Relaxed structures from a DFT study of H2O adsorbed on Ru(10-15) precovered with 13.3 O per nm²

They can include metastable forms and reference structures, such as a clean host or a free molecule. Learned potentials proposed many of the starting structures, and made any amorphous part.

A slab (H2O19Ru80), relaxed in rev-vdW-DF2 with the first 40 atoms held:
101
Lattice="12.5651 0 0 -1.1695 10.7792 0 0 0 22.5" pbc="T T F"
Ru 6.883 0.747 6
Ru 6.591 3.442 6
Ru 6.299 6.136 6
Ru 6.006 8.831 6
Ru 0.308 0.034 6.134
Ru 0.016 2.728 6.134
Ru -0.276 5.423 6.134
Ru -0.569 8.118 6.134
Ru 4.544 1.856 6.804
Ru 4.252 4.551 6.804
Ru 3.96 7.246 6.804
Ru 3.667 9.941 6.804
Ru 10.535 1.143 6.937
Ru 10.242 3.838 6.937
Ru 9.95 6.533 6.937
Ru 9.657 9.227 6.937
Ru 2.498 0.271 7.607
Ru 2.205 2.966 7.607
Ru 1.913 5.661 7.607
Ru 1.621 8.355 7.607
Ru 8.196 2.252 7.741
Ru 7.903 4.947 7.741
Ru 7.611 7.642 7.741
Ru 7.318 10.337 7.741
Ru 0.159 1.381 8.411
Ru -0.134 4.075 8.411
Ru -0.426 6.77 8.411
Ru -0.718 9.465 8.411
Ru 6.149 0.667 8.544
Ru 5.857 3.362 8.544
Ru 5.564 6.057 8.544
Ru 5.272 8.752 8.544
Ru 10.385 2.49 9.214
Ru 10.092 5.185 9.214
Ru 9.8 7.88 9.214
Ru 9.508 10.574 9.214
Ru 3.81 1.777 9.348
Ru 3.518 4.471 9.348
Ru 3.225 7.166 9.348
Ru 2.933 9.861 9.348
Ru 8.351 0.909 10.006
Ru 8.057 3.598 10.005
Ru 7.77 6.292 10.021
Ru 7.476 8.991 10.029
Ru 1.754 0.194 10.15
Ru 1.467 2.884 10.13
Ru 0.875 8.271 10.134
Ru 1.196 5.589 10.163
Ru 5.968 2.017 10.843
Ru 5.672 4.701 10.815
Ru 5.395 7.417 10.803
Ru 5.087 10.078 10.825
Ru 11.979 1.307 10.95
Ru 11.674 3.998 10.933
Ru 11.393 6.668 10.927
Ru 11.094 9.392 10.942
Ru 3.387 5.812 11.626
Ru 4.018 0.414 11.677
Ru 3.699 3.174 11.675
Ru 9.284 5.102 11.737
Ru 8.98 7.785 11.739
Ru 3.123 8.496 11.674
Ru 9.595 2.405 11.787
Ru 8.693 10.485 11.751
Ru 1.313 4.293 12.383
Ru 1.025 6.883 12.387
Ru 0.704 9.623 12.424
Ru 7.63 0.915 12.522
Ru 1.607 1.538 12.471
Ru 7.352 3.442 12.524
Ru 7.012 6.222 12.515
Ru 6.737 8.901 12.531
Ru 11.883 2.66 13.211
Ru 11.485 5.314 13.237
Ru 11.174 8.016 13.22
Ru 10.862 10.757 13.233
O 2.907 0.298 13.31
O 2.582 3.098 13.313
O 1.981 8.336 13.293
Ru 5.313 1.946 13.416
Ru 4.974 4.63 13.488
Ru 4.648 7.306 13.494
Ru 4.455 10.027 13.514
O 8.655 2.305 13.602
O 9.701 5.15 13.667
O 9.394 7.845 13.665
O 9.089 10.519 13.694
O 6.889 4.795 13.911
O 6.352 10.284 13.927
O 6.568 7.518 13.957
O 0.27 4.201 14.108
O -0.11 6.8 14.1
O -0.472 9.495 14.125
O 0.49 1.378 14.167
H 9.757 2.455 14.732
O 4.157 5.869 14.666
O 4.06 8.652 14.744
O 5.168 0.628 14.767
O 4.827 3.189 14.756
O 10.702 2.643 15.033
H 10.983 1.915 15.621

A slab (H2O19Ru80), relaxed in rev-vdW-DF2 with the first 40 atoms held:
101
Lattice="12.5651 0 0 -1.1695 10.7792 0 0 0 22.5" pbc="T T F"
Ru 6.883 0.747 6
Ru 6.591 3.442 6
Ru 6.299 6.136 6
Ru 6.006 8.831 6
Ru 0.308 0.034 6.134
Ru 0.016 2.728 6.134
Ru -0.276 5.423 6.134
Ru -0.569 8.118 6.134
Ru 4.544 1.856 6.804
Ru 4.252 4.551 6.804
Ru 3.96 7.246 6.804
Ru 3.667 9.941 6.804
Ru 10.535 1.143 6.937
Ru 10.242 3.838 6.937
Ru 9.95 6.533 6.937
Ru 9.657 9.227 6.937
Ru 2.498 0.271 7.607
Ru 2.205 2.966 7.607
Ru 1.913 5.661 7.607
Ru 1.621 8.355 7.607
Ru 8.196 2.252 7.741
Ru 7.903 4.947 7.741
Ru 7.611 7.642 7.741
Ru 7.318 10.337 7.741
Ru 0.159 1.381 8.411
Ru -0.134 4.075 8.411
Ru -0.426 6.77 8.411
Ru -0.718 9.465 8.411
Ru 6.149 0.667 8.544
Ru 5.857 3.362 8.544
Ru 5.564 6.057 8.544
Ru 5.272 8.752 8.544
Ru 10.385 2.49 9.214
Ru 10.092 5.185 9.214
Ru 9.8 7.88 9.214
Ru 9.508 10.574 9.214
Ru 3.81 1.777 9.348
Ru 3.518 4.471 9.348
Ru 3.225 7.166 9.348
Ru 2.933 9.861 9.348
Ru 8.355 0.918 9.988
Ru 8.065 3.599 9.972
Ru 7.782 6.286 9.989
Ru 7.466 8.99 10.002
Ru 1.465 2.9 10.141
Ru 1.173 5.557 10.109
Ru 0.882 8.3 10.115
Ru 1.763 0.179 10.155
Ru 5.969 2.017 10.825
Ru 5.683 4.698 10.821
Ru 5.361 7.418 10.845
Ru 5.078 10.081 10.84
Ru 11.976 1.324 10.938
Ru 11.689 3.972 10.913
Ru 11.406 6.691 10.925
Ru 11.099 9.388 10.893
Ru 3.975 0.405 11.643
Ru 3.686 3.13 11.637
Ru 3.399 5.836 11.632
Ru 3.136 8.524 11.654
Ru 9.702 2.433 11.802
Ru 9.397 5.112 11.791
Ru 9.127 7.793 11.775
Ru 8.84 10.505 11.769
Ru 1.006 6.92 12.345
Ru 7.57 0.82 12.524
Ru 1.589 1.538 12.504
Ru 1.272 4.27 12.503
Ru 6.983 6.213 12.527
Ru 0.653 9.563 12.497
Ru 7.213 3.51 12.566
Ru 6.753 8.917 12.639
O 9.432 1.032 13.196
O 9.084 3.728 13.23
Ru 11.619 5.439 13.213
O 8.831 6.393 13.198
Ru 11.326 7.945 13.217
O 8.688 9.125 13.202
Ru 11.02 10.735 13.183
O 2.914 0.268 13.295
Ru 11.902 2.665 13.276
O 2.645 3.026 13.319
O 2.306 5.767 13.296
O 1.996 8.355 13.281
Ru 5.386 2.016 13.361
Ru 5.111 4.581 13.364
Ru 4.725 7.309 13.499
Ru 4.436 10.051 13.494
O 6.591 7.467 14.032
O 6.295 10.298 14.036
O 0.511 1.392 14.228
O 0.231 4.168 14.222
O -0.432 9.47 14.232
O 6.366 3.415 14.44
O 11.384 6.676 14.65
O 5.16 0.752 14.702
O 4.614 5.765 14.704
O 4.108 8.633 14.722
H 9.826 3.163 14.752
O 10.615 2.654 15.074
H 10.275 1.751 15.235

A slab (H2O19Ru80), relaxed in rev-vdW-DF2 with the first 40 atoms held:
101
Lattice="12.5651 0 0 -1.1695 10.7792 0 0 0 22.5" pbc="T T F"
Ru 6.883 0.747 6
Ru 6.591 3.442 6
Ru 6.299 6.136 6
Ru 6.006 8.831 6
Ru 0.308 0.034 6.134
Ru 0.016 2.728 6.134
Ru -0.276 5.423 6.134
Ru -0.569 8.118 6.134
Ru 4.544 1.856 6.804
Ru 4.252 4.551 6.804
Ru 3.96 7.246 6.804
Ru 3.667 9.941 6.804
Ru 10.535 1.143 6.937
Ru 10.242 3.838 6.937
Ru 9.95 6.533 6.937
Ru 9.657 9.227 6.937
Ru 2.498 0.271 7.607
Ru 2.205 2.966 7.607
Ru 1.913 5.661 7.607
Ru 1.621 8.355 7.607
Ru 8.196 2.252 7.741
Ru 7.903 4.947 7.741
Ru 7.611 7.642 7.741
Ru 7.318 10.337 7.741
Ru 0.159 1.381 8.411
Ru -0.134 4.075 8.411
Ru -0.426 6.77 8.411
Ru -0.718 9.465 8.411
Ru 6.149 0.667 8.544
Ru 5.857 3.362 8.544
Ru 5.564 6.057 8.544
Ru 5.272 8.752 8.544
Ru 10.385 2.49 9.214
Ru 10.092 5.185 9.214
Ru 9.8 7.88 9.214
Ru 9.508 10.574 9.214
Ru 3.81 1.777 9.348
Ru 3.518 4.471 9.348
Ru 3.225 7.166 9.348
Ru 2.933 9.861 9.348
Ru 8.352 0.907 10.004
Ru 8.057 3.596 10.002
Ru 7.767 6.299 10.009
Ru 7.477 8.99 10.013
Ru 1.75 0.195 10.145
Ru 1.46 2.881 10.149
Ru 1.165 5.583 10.143
Ru 0.868 8.271 10.144
Ru 5.965 2.015 10.845
Ru 5.67 4.717 10.826
Ru 5.399 7.407 10.842
Ru 5.09 10.076 10.824
Ru 11.978 1.302 10.937
Ru 11.675 3.996 10.938
Ru 11.394 6.676 10.939
Ru 11.096 9.39 10.931
Ru 4.019 0.417 11.656
Ru 3.717 3.146 11.672
Ru 9.277 5.094 11.73
Ru 3.428 5.813 11.665
Ru 8.965 7.79 11.728
Ru 3.118 8.532 11.681
Ru 8.696 10.488 11.743
Ru 9.591 2.403 11.781
Ru 1.29 4.239 12.444
Ru 1 6.931 12.435
Ru 0.693 9.608 12.424
Ru 7.628 0.918 12.512
Ru 1.596 1.532 12.464
Ru 7.357 3.434 12.514
Ru 7.024 6.282 12.508
Ru 6.748 8.847 12.511
Ru 11.853 2.646 13.209
Ru 11.43 5.309 13.243
Ru 11.123 8.02 13.211
Ru 10.856 10.744 13.219
O 2.892 0.294 13.285
O 2.607 3.029 13.314
O 2.307 5.698 13.293
O 1.993 8.408 13.316
Ru 5.322 1.94 13.42
Ru 4.754 7.333 13.411
Ru 5.066 4.63 13.493
Ru 4.478 10.036 13.489
O 8.651 2.299 13.6
O 9.646 5.161 13.67
O 9.322 7.834 13.663
O 9.077 10.513 13.686
O 6.967 4.87 13.883
O 6.387 10.215 13.887
O 0.177 4.163 14.14
O -0.2 6.799 14.129
O -0.496 9.483 14.126
O 0.476 1.368 14.163
H 9.734 2.397 14.716
O 4.579 5.99 14.744
O 4.299 8.607 14.745
O 5.158 0.596 14.756
O 4.897 3.218 14.764
O 10.684 2.562 15.023
H 10.961 1.81 15.581

A slab (H2O19Ru80), relaxed in rev-vdW-DF2 with the first 40 atoms held:
101
Lattice="12.5651 0 0 -1.1695 10.7792 0 0 0 22.5" pbc="T T F"
Ru 6.883 0.747 6
Ru 6.591 3.442 6
Ru 6.299 6.136 6
Ru 6.006 8.831 6
Ru 0.308 0.034 6.134
Ru 0.016 2.728 6.134
Ru -0.276 5.423 6.134
Ru -0.569 8.118 6.134
Ru 4.544 1.856 6.804
Ru 4.252 4.551 6.804
Ru 3.96 7.246 6.804
Ru 3.667 9.941 6.804
Ru 10.535 1.143 6.937
Ru 10.242 3.838 6.937
Ru 9.95 6.533 6.937
Ru 9.657 9.227 6.937
Ru 2.498 0.271 7.607
Ru 2.205 2.966 7.607
Ru 1.913 5.661 7.607
Ru 1.621 8.355 7.607
Ru 8.196 2.252 7.741
Ru 7.903 4.947 7.741
Ru 7.611 7.642 7.741
Ru 7.318 10.337 7.741
Ru 0.159 1.381 8.411
Ru -0.134 4.075 8.411
Ru -0.426 6.77 8.411
Ru -0.718 9.465 8.411
Ru 6.149 0.667 8.544
Ru 5.857 3.362 8.544
Ru 5.564 6.057 8.544
Ru 5.272 8.752 8.544
Ru 10.385 2.49 9.214
Ru 10.092 5.185 9.214
Ru 9.8 7.88 9.214
Ru 9.508 10.574 9.214
Ru 3.81 1.777 9.348
Ru 3.518 4.471 9.348
Ru 3.225 7.166 9.348
Ru 2.933 9.861 9.348
Ru 8.357 0.905 10.006
Ru 8.057 3.597 10.008
Ru 7.773 6.295 10.022
Ru 7.479 8.994 10.031
Ru 1.75 0.19 10.142
Ru 1.463 2.883 10.146
Ru 1.169 5.585 10.142
Ru 0.878 8.274 10.146
Ru 5.667 4.71 10.828
Ru 5.394 7.415 10.81
Ru 5.091 10.074 10.798
Ru 11.968 1.304 10.936
Ru 5.969 2.017 10.851
Ru 11.673 3.991 10.936
Ru 11.395 6.68 10.939
Ru 11.108 9.388 10.933
Ru 3.995 0.425 11.646
Ru 3.712 3.141 11.664
Ru 9.275 5.099 11.749
Ru 3.422 5.82 11.654
Ru 8.996 7.79 11.739
Ru 3.139 8.525 11.715
Ru 9.587 2.4 11.786
Ru 8.718 10.486 11.753
Ru 1.286 4.236 12.438
Ru 1.013 6.943 12.437
Ru 0.721 9.599 12.44
Ru 7.635 0.884 12.546
Ru 1.585 1.536 12.458
Ru 7.355 3.437 12.521
Ru 7.035 6.241 12.534
Ru 6.756 8.917 12.551
Ru 11.854 2.647 13.212
Ru 11.447 5.31 13.237
Ru 11.162 8.027 13.214
Ru 10.887 10.74 13.22
O 2.886 0.308 13.281
O 2.604 3.03 13.306
O 2.304 5.695 13.278
Ru 5.31 1.938 13.421
Ru 4.749 7.345 13.432
O 2.056 8.397 13.369
Ru 4.498 10.038 13.387
Ru 5.031 4.616 13.525
O 8.639 2.298 13.6
O 9.668 5.159 13.687
O 9.389 7.84 13.676
O 9.108 10.531 13.696
O 6.94 4.798 13.917
O 6.662 7.562 13.993
O 6.402 10.266 13.977
O 0.184 4.16 14.143
O -0.18 6.795 14.135
O -0.467 9.487 14.144
O 0.482 1.376 14.17
O 5.121 0.467 14.674
H 9.729 2.4 14.712
O 4.415 6.042 14.693
O 4.848 3.175 14.759
O 10.679 2.554 15.023
H 10.946 1.781 15.559

A slab (H2O19Ru80), relaxed in rev-vdW-DF2 with the first 40 atoms held:
101
Lattice="12.5651 0 0 -1.1695 10.7792 0 0 0 22.5" pbc="T T F"
Ru 6.883 0.747 6
Ru 6.591 3.442 6
Ru 6.299 6.136 6
Ru 6.006 8.831 6
Ru 0.308 0.034 6.134
Ru 0.016 2.728 6.134
Ru -0.276 5.423 6.134
Ru -0.569 8.118 6.134
Ru 4.544 1.856 6.804
Ru 4.252 4.551 6.804
Ru 3.96 7.246 6.804
Ru 3.667 9.941 6.804
Ru 10.535 1.143 6.937
Ru 10.242 3.838 6.937
Ru 9.95 6.533 6.937
Ru 9.657 9.227 6.937
Ru 2.498 0.271 7.607
Ru 2.205 2.966 7.607
Ru 1.913 5.661 7.607
Ru 1.621 8.355 7.607
Ru 8.196 2.252 7.741
Ru 7.903 4.947 7.741
Ru 7.611 7.642 7.741
Ru 7.318 10.337 7.741
Ru 0.159 1.381 8.411
Ru -0.134 4.075 8.411
Ru -0.426 6.77 8.411
Ru -0.718 9.465 8.411
Ru 6.149 0.667 8.544
Ru 5.857 3.362 8.544
Ru 5.564 6.057 8.544
Ru 5.272 8.752 8.544
Ru 10.385 2.49 9.214
Ru 10.092 5.185 9.214
Ru 9.8 7.88 9.214
Ru 9.508 10.574 9.214
Ru 3.81 1.777 9.348
Ru 3.518 4.471 9.348
Ru 3.225 7.166 9.348
Ru 2.933 9.861 9.348
Ru 8.367 0.914 9.99
Ru 8.066 3.596 9.969
Ru 7.783 6.281 9.996
Ru 7.471 8.986 10.007
Ru 1.759 0.167 10.11
Ru 1.456 2.912 10.11
Ru 1.173 5.552 10.116
Ru 0.878 8.306 10.133
Ru 5.965 2.018 10.821
Ru 5.681 4.698 10.817
Ru 5.359 7.424 10.839
Ru 5.074 10.073 10.843
Ru 12.01 1.301 10.941
Ru 11.678 4.024 10.916
Ru 11.118 9.391 10.901
Ru 11.403 6.647 10.962
Ru 3.984 0.407 11.648
Ru 3.687 3.143 11.641
Ru 3.397 5.838 11.632
Ru 3.125 8.529 11.653
Ru 9.697 2.407 11.785
Ru 9.407 5.093 11.807
Ru 9.132 7.783 11.779
Ru 8.836 10.509 11.78
Ru 1.62 1.55 12.358
Ru 0.985 6.904 12.361
Ru 7.566 0.819 12.521
Ru 1.273 4.266 12.455
Ru 6.956 6.215 12.519
Ru 0.644 9.682 12.483
Ru 7.203 3.501 12.556
Ru 6.751 8.912 12.637
Ru 12.203 0.101 13.241
O 9.41 1.038 13.197
Ru 11.95 2.585 13.194
O 9.07 3.68 13.214
O 8.789 6.372 13.192
Ru 11.365 8.055 13.166
O 8.682 9.113 13.196
O 2.9 0.356 13.315
O 2.582 3.008 13.311
O 2.292 5.772 13.291
O 1.951 8.388 13.259
Ru 5.383 2.014 13.362
Ru 5.109 4.581 13.367
Ru 4.708 7.307 13.498
Ru 4.429 10.044 13.504
Ru 11.484 5.472 13.587
O 6.575 7.469 14.033
O 6.286 10.292 14.03
O 0.206 4.194 14.15
O -0.399 9.53 14.226
O 6.367 3.418 14.439
O 10.937 6.931 14.633
O 5.17 0.753 14.708
O 11.952 1.351 14.661
O 4.609 5.761 14.708
O 4.086 8.628 14.725
H 9.605 4.079 14.814
O 10.373 4.51 15.271
H 10.02 5.268 15.78

A slab (O18Ru80), relaxed in rev-vdW-DF2 with the first 40 atoms held:
98
Lattice="12.5651 0 0 -1.1695 10.7792 0 0 0 22.5" pbc="T T F"
Ru 6.883 0.747 6
Ru 6.591 3.442 6
Ru 6.299 6.136 6
Ru 6.006 8.831 6
Ru 0.308 0.034 6.134
Ru 0.016 2.728 6.134
Ru -0.276 5.423 6.134
Ru -0.569 8.118 6.134
Ru 4.544 1.856 6.804
Ru 4.252 4.551 6.804
Ru 3.96 7.246 6.804
Ru 3.667 9.941 6.804
Ru 10.535 1.143 6.937
Ru 10.242 3.838 6.937
Ru 9.95 6.533 6.937
Ru 9.657 9.227 6.937
Ru 2.498 0.271 7.607
Ru 2.205 2.966 7.607
Ru 1.913 5.661 7.607
Ru 1.621 8.355 7.607
Ru 8.196 2.252 7.741
Ru 7.903 4.947 7.741
Ru 7.611 7.642 7.741
Ru 7.318 10.337 7.741
Ru 0.159 1.381 8.411
Ru -0.134 4.075 8.411
Ru -0.426 6.77 8.411
Ru -0.718 9.465 8.411
Ru 6.149 0.667 8.544
Ru 5.857 3.362 8.544
Ru 5.564 6.057 8.544
Ru 5.272 8.752 8.544
Ru 10.385 2.49 9.214
Ru 10.092 5.185 9.214
Ru 9.8 7.88 9.214
Ru 9.508 10.574 9.214
Ru 3.81 1.777 9.348
Ru 3.518 4.471 9.348
Ru 3.225 7.166 9.348
Ru 2.933 9.861 9.348
Ru 8.35 0.916 9.989
Ru 8.059 3.599 9.967
Ru 7.781 6.285 9.991
Ru 7.465 8.989 10.005
Ru 1.466 2.902 10.148
Ru 1.172 5.555 10.111
Ru 0.88 8.3 10.118
Ru 1.763 0.181 10.156
Ru 5.975 2.019 10.832
Ru 5.688 4.694 10.826
Ru 5.36 7.419 10.847
Ru 5.081 10.084 10.846
Ru 11.975 1.303 10.918
Ru 11.686 3.987 10.898
Ru 11.405 6.688 10.928
Ru 11.097 9.389 10.894
Ru 3.974 0.408 11.643
Ru 3.686 3.131 11.646
Ru 3.396 5.833 11.634
Ru 3.132 8.524 11.657
Ru 9.694 2.43 11.785
Ru 9.395 5.103 11.789
Ru 9.129 7.791 11.773
Ru 8.84 10.512 11.771
Ru 1.001 6.918 12.35
Ru 7.594 0.829 12.536
Ru 1.574 1.544 12.515
Ru 1.251 4.272 12.523
Ru 6.986 6.213 12.528
Ru 0.649 9.572 12.498
Ru 7.239 3.511 12.587
Ru 6.754 8.916 12.638
O 9.472 1.053 13.206
Ru 11.882 2.661 13.195
O 9.139 3.717 13.223
Ru 11.599 5.437 13.223
O 8.834 6.389 13.198
Ru 11.325 7.948 13.218
O 8.688 9.125 13.198
Ru 11.008 10.745 13.191
O 2.907 0.282 13.293
O 2.638 3.032 13.327
O 2.303 5.762 13.3
O 1.987 8.358 13.281
Ru 5.392 2.02 13.364
Ru 5.118 4.579 13.364
Ru 4.725 7.307 13.5
Ru 4.44 10.056 13.496
O 6.592 7.468 14.03
O 6.299 10.299 14.03
O 0.446 1.417 14.239
O 0.156 4.126 14.237
O -0.433 9.479 14.23
O 6.367 3.419 14.444
O 5.16 0.752 14.701
O 4.614 5.766 14.701
O 11.401 6.686 14.653
O 4.102 8.634 14.715
